Relaxed structures: amorphous In50Ga45Zn5 oxide

A learned potential made each cell by melting and quenching, and DFT then relaxed it at 0 K.

A cell of the glass, with its volume free (Ga18In20O59Zn2), relaxed in r2SCAN+rVV10:
99
Lattice="10.7277 0 0 0 10.7277 0 0 0 10.7277" pbc="T T T"
O 9.534 1.916 0.115
Ga 0.187 5.656 0.1
O 4.927 9.178 0.11
In 2.633 0.21 0.312
O 4.519 1.189 0.273
O 0.476 7.433 0.319
Ga 5.253 5.108 0.504
O 1.632 1.996 0.832
O 7.06 2.99 1.029
In 6.867 9.028 0.965
In 3.604 7.852 1.097
O 6.757 5.986 1.242
Ga 8.451 0.678 1.268
O 1.273 4.663 1.256
O 4.182 3.835 1.378
O 8.928 9.562 1.473
O 2.316 9.395 1.831
In 10.711 2.894 1.856
In 0.068 8.79 1.86
O 6.708 0.39 2.001
In 5.258 2.078 1.975
Ga 7.586 4.451 2.037
O 9.371 4.594 2.187
O 3.979 6.458 2.571
O 9.322 1.54 2.738
O 6.017 8.536 2.828
In 2.561 4.962 2.966
O 3.485 0.889 3.128
O 0.181 7.126 3.218
O 6.393 4.499 3.441
In 5.975 6.575 3.499
O 0.46 10.218 3.455
Ga 2.326 10.282 3.583
O 0.728 3.82 3.661
In 6.347 10.353 3.877
O 5.696 1.776 4.017
Ga 9.733 0.383 4.12
In 9.833 5.41 4.09
O 3.596 3.677 4.357
O 8.048 6.708 4.447
O 8.344 9.946 4.408
Ga 1.144 7.67 4.732
Ga 3.907 1.83 4.75
O 2.008 6.034 4.845
O 2.539 8.875 4.765
In 6.779 3.186 5.023
O 8.737 3.853 5.121
Ga 8.53 8.309 5.222
In 1.016 2.717 5.312
O 4.996 6.744 5.367
O 5.119 10.181 5.522
O 2.361 1.138 5.591
O 10.196 1.371 5.619
O 10.328 8.158 5.704
Zn 4.101 8.531 5.817
In 3.493 5.081 5.892
O 7.378 1.347 6.14
O 4.697 2.108 6.601
O 10.321 5.23 6.552
Ga 5.814 0.614 6.803
O 2.057 3.702 6.795
O 6.565 4.336 6.765
Ga 8.514 4.605 6.844
O 7.481 8.514 6.77
Ga 8.979 1.59 6.989
In 6.166 6.789 7.12
In 10.172 7.056 7.463
In 2.815 1.775 7.711
O 4.428 5.382 7.707
O 4.439 8.015 7.739
O 8.086 6.143 7.913
O 1.403 7.573 7.905
O 9.138 3.207 7.972
Zn 0.488 3.988 7.999
Ga 5.408 3.751 8.247
O 9.335 0.366 8.284
O 5.834 10.375 8.385
O 0.951 2.14 8.685
In 8.014 9.453 8.654
O 6.522 2.282 8.828
In 2.965 6.525 8.758
O 3.14 0.083 8.897
O 9.789 8.394 8.933
O 3.831 3.113 9.047
Ga 4.241 9.309 9.054
O 1.323 5.073 9.398
Ga 0.851 8.577 9.514
Ga 10.582 0.969 9.556
O 6.371 4.815 9.664
Ga 5.89 0.87 9.852
In 8.099 3.201 9.888
Ga 7.723 6.196 9.854
O 7.186 7.913 9.907
O 2.712 8.404 9.938
O 9.2 5.117 10.246
O 7.489 0.049 10.361
O 0.647 10.254 10.395
In 2.595 3.613 10.597
O 3.841 6.057 10.578

A cell of the glass, with its volume free (Ga18In20O59Zn2), relaxed in r2SCAN+rVV10:
99
Lattice="10.668 0 0 0 10.668 0 0 0 10.668" pbc="T T T"
In 6.72 0.471 0.013
O 2.615 6.668 0.143
O 5.325 2.054 0.49
In 9.083 4.177 0.519
Ga 1.343 3.357 0.725
O 4.922 4.54 0.67
In 1.194 0.007 1.101
In 0.718 6.792 1.109
O 5.233 7.27 1.13
O 9.758 0.528 1.324
O 7.272 5.06 1.258
O 3.082 9.68 1.517
O 2.16 1.765 1.563
O 8.12 8.283 1.575
Ga 6.186 3.456 1.697
In 4.042 0.977 1.931
O 10.286 3.163 1.862
In 3.619 5.702 1.909
O 0.661 8.785 1.957
O 5.99 10.647 2.028
O 1.966 4.398 2.147
O 9.794 5.983 2.258
Zn 5.814 8.707 2.388
O 7.647 2.575 2.72
In 9.521 9.446 2.678
In 7.811 6.456 2.783
O 2.174 6.872 2.804
Ga 9.496 1.738 2.886
O 5.143 2.587 3.094
Ga 2.397 8.635 3.148
Ga 6.654 1.141 3.439
In 0.293 4.62 3.39
O 4.981 5.376 3.505
O 8.312 0.216 3.59
O 0.295 0.345 3.646
O 4.277 8.644 3.735
O 3.38 0.732 3.948
O 6.722 7.83 3.993
In 1.683 1.791 4.397
O 10.36 2.798 4.397
Ga 4.461 3.795 4.364
O 8.369 5.536 4.613
O 9.474 8.41 4.647
Zn 4.938 6.981 4.674
O 2.671 3.612 4.788
O 6.001 0.193 4.92
O 1.978 9.043 4.925
Ga 4.264 10.125 4.894
O 0.532 5.846 5.068
In 7.585 9.453 5.175
Ga 9.648 6.722 5.442
In 0.218 9.985 5.61
Ga 7.238 4.655 5.77
O 5.507 3.939 5.854
O 3.732 6.461 6.134
O 8.977 0.116 6.204
In 2.017 5.024 6.259
O 1.142 1.234 6.446
In 9.878 2.265 6.427
O 8.104 3.293 6.57
O 4.134 9.574 6.625
O 6.482 6.049 6.828
In 2.587 8.107 6.85
O 9.201 6.63 7.223
O 0.54 8.725 7.211
O 7.317 8.933 7.23
O 0.483 3.816 7.34
Ga 4.948 5.089 7.441
O 3.286 4.244 7.711
Ga 7.517 7.186 7.809
Ga 8.115 10.563 7.906
O 1.598 6.325 8.061
In 4.655 10.652 8.247
O 9.225 1.436 8.326
In 1.761 2.415 8.337
O 6.563 0.915 8.361
In 7.542 2.897 8.566
In 10.364 5.454 8.58
O 5.739 3.905 8.818
O 3.582 1.606 8.893
O 2.658 8.882 8.911
Ga 0.764 8.888 9.011
O 4.63 6.291 9.074
O 8.582 4.607 9.228
Ga 2.838 5.564 9.271
O 7.305 7.1 9.657
Ga 4.412 3.08 9.842
O 8.352 9.989 9.777
O 0.52 10.499 9.809
O 0.453 2.407 10.015
O 10.286 7.698 9.986
O 5.258 9.78 10.013
Ga 9.74 1.12 10.126
O 2.702 3.839 10.09
Ga 8.549 8.258 10.441
Ga 5.938 5.986 10.506
O 8.079 2.167 10.589
O 0.318 5.045 10.593
In 3.852 8.381 10.555

A cell of the glass, with its volume free (Ga18In20O59Zn2), relaxed in r2SCAN+rVV10:
99
Lattice="10.7536 0 0 0 10.7536 0 0 0 10.7536" pbc="T T T"
O 10.198 5.988 0.158
O 4.481 5.284 0.39
O 0.617 2.79 0.524
O 7.824 4.825 0.548
Ga 8.379 6.608 0.471
In 2.254 1.199 0.557
In 7.304 9.384 0.573
In 10.519 9.558 0.576
O 3.376 2.986 0.728
Ga 5.379 1.315 1.095
O 6.76 7.484 1.265
O 3.968 7.989 1.347
O 3.897 0.309 1.509
O 5.904 3.037 1.506
O 1.76 5.38 1.55
O 8.729 1.87 1.657
O 0.883 0.371 1.903
Ga 10.668 5.653 1.875
O 8.921 9.716 1.981
O 6.44 10.737 1.969
O 0.717 8.477 2.116
O 9.032 6.846 2.233
In 4.299 4.207 2.302
In 7.699 3.673 2.438
In 10.726 2.321 2.472
In 2.475 7.104 2.6
In 4.613 9.511 2.722
O 9.825 4.241 2.835
Ga 8.191 0.491 2.965
Ga 7.273 6.992 3.079
O 6.541 5.283 3.303
Ga 1.33 9.892 3.314
Ga 9.957 7.996 3.411
O 0.539 6.531 3.597
O 4.079 2.631 3.702
O 3.564 5.583 3.749
O 2.888 8.897 3.798
O 5.834 8.009 3.948
O 9.854 1.159 4.045
O 7.38 2.12 4.049
O 1.153 3.039 4.244
O 1.88 0.469 4.532
O 10.725 9.257 4.506
O 8.502 7.379 4.597
O 7.861 10.261 4.597
In 0.238 4.864 4.667
O 5.05 10.606 4.75
In 5.262 5.978 4.939
In 5.558 1.992 5.085
Ga 0.547 1.496 5.167
Ga 6.42 9.33 5.173
In 3.032 3.543 5.258
In 8.443 1.115 5.839
O 5.025 3.944 5.82
In 3.223 10.462 5.857
O 9.539 4.836 6.033
Ga 8.477 6.346 6.193
O 1.707 4.787 6.327
O 6.748 5.967 6.427
O 3.322 1.765 6.547
In 10.658 8.942 6.495
O 10.235 2.025 6.595
O 4.201 6.391 6.851
O 6.423 8.695 6.867
O 6.705 1.491 6.964
O 1.224 10.449 7.226
O 9.247 10.416 7.329
Zn 5.564 4.765 7.441
O 1.277 7.601 7.366
O 9.26 7.604 7.384
O 3.871 9.35 7.402
Ga 2.475 6.177 7.607
In 10.706 3.997 7.658
Ga 4.948 7.883 7.851
Ga 10.712 0.779 8.151
Ga 2.842 2.014 8.32
In 7.877 8.952 8.326
O 0.99 2.399 8.542
O 9.212 5.163 8.589
Ga 6.87 1.401 8.832
In 2.344 9.218 8.791
O 3.491 3.66 8.903
O 1.278 5.346 8.853
O 6.225 4.283 9.075
In 10.558 6.908 9.079
O 8.41 2.453 9.217
O 3.458 7.303 9.155
O 2.786 0.506 9.439
O 6.014 7.78 9.415
Ga 7.985 4.24 9.561
O 7.23 10.486 9.566
O 10.396 0.343 9.926
O 0.832 8.521 9.931
O 5.471 1.778 10
Ga 4.894 3.625 10.217
O 8.785 8.184 10.182
In 1.99 4.33 10.518
Zn 9.612 1.927 10.641
Ga 4.729 7.074 10.656

A cell of the glass, with its volume free (Ga18In20O59Zn2), relaxed in r2SCAN+rVV10:
99
Lattice="10.8174 0 0 0 10.8174 0 0 0 10.8174" pbc="T T T"
Ga 10.445 9.939 0.038
O 7.594 1.675 0.093
O 7.165 9.014 0.097
O 2.537 1.386 0.226
O 10.43 2.711 0.285
Ga 0.841 7.475 0.286
In 4.25 2.462 0.616
O 1.264 9.394 0.683
O 5.074 0.544 1.16
O 9.602 0.105 1.322
In 5.609 5.44 1.262
In 8.407 7.71 1.261
O 7.422 4.095 1.419
In 10.778 4.535 1.377
O 3.752 8.742 1.393
In 2.811 10.633 1.632
In 8.664 1.898 1.915
O 1.456 6.643 1.862
O 4.587 3.795 2.134
O 9.684 6.135 2.172
O 1.526 3.659 2.289
O 6.948 6.677 2.419
Ga 2.883 7.624 2.57
O 1.285 0.533 2.844
Ga 10.569 10.362 2.83
Ga 5.776 0.1 2.894
O 4.213 6.38 2.865
O 9.708 8.724 2.905
O 9.648 3.413 2.99
O 6.972 1.536 3.126
In 8.223 5.066 3.166
In 3.073 4.581 3.297
O 6.656 9.37 3.304
Zn 0.215 7.208 3.417
O 4.012 0.144 3.556
Zn 5.638 7.668 3.612
O 1.778 8.66 3.629
In 0.662 2.333 3.754
O 9.716 0.799 3.918
O 2.692 2.938 4.528
In 8.341 8.539 4.475
Ga 6.881 2.566 4.647
O 7.007 4.402 4.665
O 2.153 5.623 4.936
O 9.863 6.965 4.935
Ga 3.653 1.439 4.954
O 4.243 8.349 4.995
Ga 2.737 9.483 5.004
O 6.855 7.314 5.23
O 5.333 1.945 5.397
O 2.364 0.332 5.664
Ga 9.259 0.698 5.682
O 0.31 2.535 5.824
O 7.989 1.969 6.042
O 8.193 9.927 5.996
In 1.661 4.052 6.326
In 3.289 6.78 6.266
In 6.68 5.461 6.519
O 2.031 8.437 6.482
In 5.806 8.671 6.544
O 10.674 0.01 6.697
Ga 10.129 6.669 6.694
O 4.993 10.537 6.962
Ga 1.262 1.324 7.115
O 2.833 2.462 7.245
O 5.128 6.741 7.199
In 6.235 1.561 7.291
O 8.518 5.987 7.331
O 5.923 3.718 7.461
Ga 0.877 9.42 7.514
O 2.935 5.231 7.694
O 0.354 5.421 7.653
O 10.324 8.199 7.778
In 8.703 9.568 8.042
O 7.056 8.377 8.202
O 1.993 10.668 8.344
Ga 3.822 10.779 8.402
In 4.132 3.616 8.488
O 7.565 0.525 8.556
O 0.415 2.24 8.596
O 4.829 1.434 9.117
Ga 1.711 5.505 9.118
O 8.373 3.631 9.166
In 9.278 5.483 9.177
O 10.056 10.61 9.253
In 9.294 1.764 9.351
O 4.551 9.505 9.561
O 2.229 7.249 9.822
Ga 6.623 7.593 9.777
O 2.456 3.941 9.973
Ga 1.28 2.477 10.223
In 6.29 0.002 10.293
O 5.361 3.899 10.334
O 0.204 5.646 10.361
O 7.795 6.295 10.408
Ga 3.784 8.101 10.449
Ga 7.156 3.482 10.516
O 5.096 6.803 10.504
O 9.957 8.138 10.743

A cell of the glass, with its volume free (Ga18In20O59Zn2), relaxed in r2SCAN+rVV10:
99
Lattice="10.8078 0 0 0 10.8078 0 0 0 10.8078" pbc="T T T"
O 10.555 0.671 0.01
O 7.114 3.977 0.075
In 3.158 8.118 0.174
O 7.192 7.214 0.272
O 9.813 6.18 0.413
Ga 0.91 10.102 0.449
O 4.704 5.205 0.813
In 9.109 8.069 0.944
Ga 7.817 2.503 0.987
O 2.718 10.089 0.972
O 1.909 6.771 1.078
In 6.168 9.953 1.129
Ga 5.828 6.563 1.345
O 3.685 1.939 1.528
O 4.863 8.222 1.468
O 7.521 0.691 1.685
Ga 0.505 2.87 1.738
O 10.554 9.408 1.761
O 9.471 2.682 1.914
Zn 4.598 3.583 1.966
O 7.802 9.04 2.262
In 9.655 0.442 2.372
O 0.893 1.188 2.382
O 6.54 2.924 2.554
O 1.382 4.293 2.595
In 2.82 0.414 2.784
O 5.032 10.441 2.929
O 6.654 6.345 2.983
In 1.818 6.306 3.128
Ga 4.207 8.668 3.397
O 3.775 6.849 3.455
In 6.557 1.019 3.655
O 4.391 4.22 3.794
In 6.832 4.506 3.832
O 2.531 9.36 3.845
In 7.266 8.113 3.975
O 8.659 1.268 4.086
O 0.198 7.238 4.09
O 8.933 4.53 4.232
In 2.445 3.466 4.343
O 3.124 1.532 4.44
Ga 9.548 2.831 4.605
O 5.355 8.352 4.83
O 0.547 2.816 4.907
Ga 9.849 6.022 4.914
Ga 4.33 5.832 4.961
O 7.247 10.023 5.118
O 10.695 10.744 5.149
O 2.448 5.375 5.213
In 0.955 9.02 5.192
O 8.308 6.979 5.351
O 5.734 1.681 5.46
O 5.987 4.899 5.715
Ga 3.884 1.066 6.038
In 8.848 0.067 6.138
Ga 5.845 9.475 6.23
O 0.055 5.488 6.331
O 9.18 2.3 6.395
Ga 5.557 3.266 6.44
In 0.644 1.499 6.51
O 4.143 6.82 6.591
O 2.285 0.218 6.667
O 3.71 2.88 6.684
O 9.556 8.949 6.931
Ga 8.2 7.704 7.063
O 1.539 8.262 7.084
In 2.208 6.193 7.169
O 4.758 10.588 7.215
O 6.507 8.259 7.465
O 7.769 0.259 7.966
Ga 10.24 5.153 7.957
O 6.238 2.815 8.098
O 1.159 2.957 8.063
Ga 5.164 7.054 8.105
In 2.756 9.758 8.246
O 10.4 0.825 8.296
In 8.294 2.495 8.254
Ga 2.934 3.311 8.331
O 9.025 6.634 8.304
O 3.35 5.067 8.639
In 10.662 8.172 8.581
Zn 6.003 0.735 8.667
O 6.243 5.772 8.803
O 0.791 6.136 8.843
O 9.337 4.078 9.054
O 3.981 8.175 9.076
Ga 9.097 0.089 9.511
O 2.273 0.684 9.545
Ga 0.701 1.796 9.557
O 4.048 2.608 9.631
In 5.282 4.249 9.794
O 1.367 8.914 9.838
O 9.234 9.105 9.894
In 8.087 5.63 10.021
O 8.093 1.558 10.127
O 5.213 0.055 10.307
Ga 3.688 1.097 10.705
O 0.961 3.282 10.782
In 0.883 5.367 10.799

A cell of the glass, with its volume free (Ga18In20O59Zn2), relaxed in r2SCAN+rVV10:
99
Lattice="10.6917 0 0 0 10.6917 0 0 0 10.6917" pbc="T T T"
O 1.128 3.243 0.3
O 6.936 0.463 0.415
O 3.778 3.025 0.369
O 10.457 8.937 0.378
Ga 10.623 1.844 0.572
O 7.746 8.625 0.563
O 4.997 8.872 0.555
In 1.598 9.889 1.026
In 4.819 4.718 1.132
O 9.147 3.478 1.164
O 6.656 5.81 1.234
O 9.617 6.435 1.251
O 6.296 2.974 1.616
Ga 6.457 9.745 1.616
In 8.081 1.705 1.815
Ga 2.523 2.737 1.844
Ga 4.348 7.954 2.131
In 9.263 8.55 2.132
In 10.385 4.755 2.25
O 2.412 0.957 2.268
O 10.148 1.344 2.298
O 2.872 8.989 2.417
O 4.008 6.179 2.542
O 8.049 10.268 2.72
O 5.529 0.329 2.853
O 1.363 3.82 2.873
O 6.022 8.28 2.859
O 3.876 3.549 2.966
O 0.293 9.375 3.043
In 6.807 6.351 3.266
In 5.654 2.745 3.608
In 3.661 0.009 3.722
O 1.142 6.457 3.838
O 8.597 7.506 3.838
In 2.715 5.057 3.886
O 7.699 2.091 4.049
O 9.228 4.818 4.036
In 10.587 0.459 4.15
In 1.766 8.432 4.227
O 6.187 4.627 4.358
In 7.007 0.177 4.482
O 3.756 8.7 4.798
In 10.072 6.464 5.007
O 1.849 10.643 4.959
O 4.888 1.35 5.082
O 6.41 7.064 5.293
O 0.03 2.265 5.419
In 8.846 3.309 5.388
Ga 7.762 8.351 5.362
O 9.064 9.968 5.389
O 2.514 4.334 5.916
O 6.459 9.605 6.017
Ga 6.171 5.351 6.073
O 0.624 8.132 6.066
Ga 1.33 3.006 6.536
In 4.772 8.246 6.528
O 8.79 7.505 6.645
Ga 4.556 1.865 6.797
O 10.557 5.451 6.812
Ga 2.069 10.551 6.801
O 7.75 4.702 6.882
O 8.244 2.143 7.031
O 5.152 3.652 7.006
O 4.815 6.181 6.995
Ga 9.822 9.141 7.091
O 2.712 1.678 7.157
Ga 3.53 4.959 7.437
Ga 0.912 6.905 7.436
O 3.435 9.633 7.541
O 0.38 10.516 7.48
Ga 6.859 3.093 7.867
Ga 8.927 5.988 7.925
Zn 6.73 10.302 7.901
O 5.845 1.344 8.031
O 2.586 6.63 7.983
In 9.739 1.283 8.203
O 0.511 2.813 8.222
O 8.6 10.043 8.286
O 10.341 7.593 8.616
O 5.604 8.775 8.598
O 2.621 4.069 8.765
O 7.595 6.277 9.201
O 9.793 5.003 9.374
Ga 4.049 9.557 9.423
In 2.503 2.034 9.477
Ga 0.839 4.373 9.494
O 6.72 3.441 9.648
Ga 2.854 6.847 9.849
O 3.991 0.63 9.9
O 2.573 8.645 10.133
O 9.216 1.277 10.218
In 6.266 7.444 10.205
O 4.481 6.162 10.273
Zn 8.721 10.014 10.259
O 1.165 0.699 10.369
Ga 10.503 7.153 10.435
In 5.564 1.867 10.529
O 1.327 6.025 10.471
In 8.053 4.769 10.657
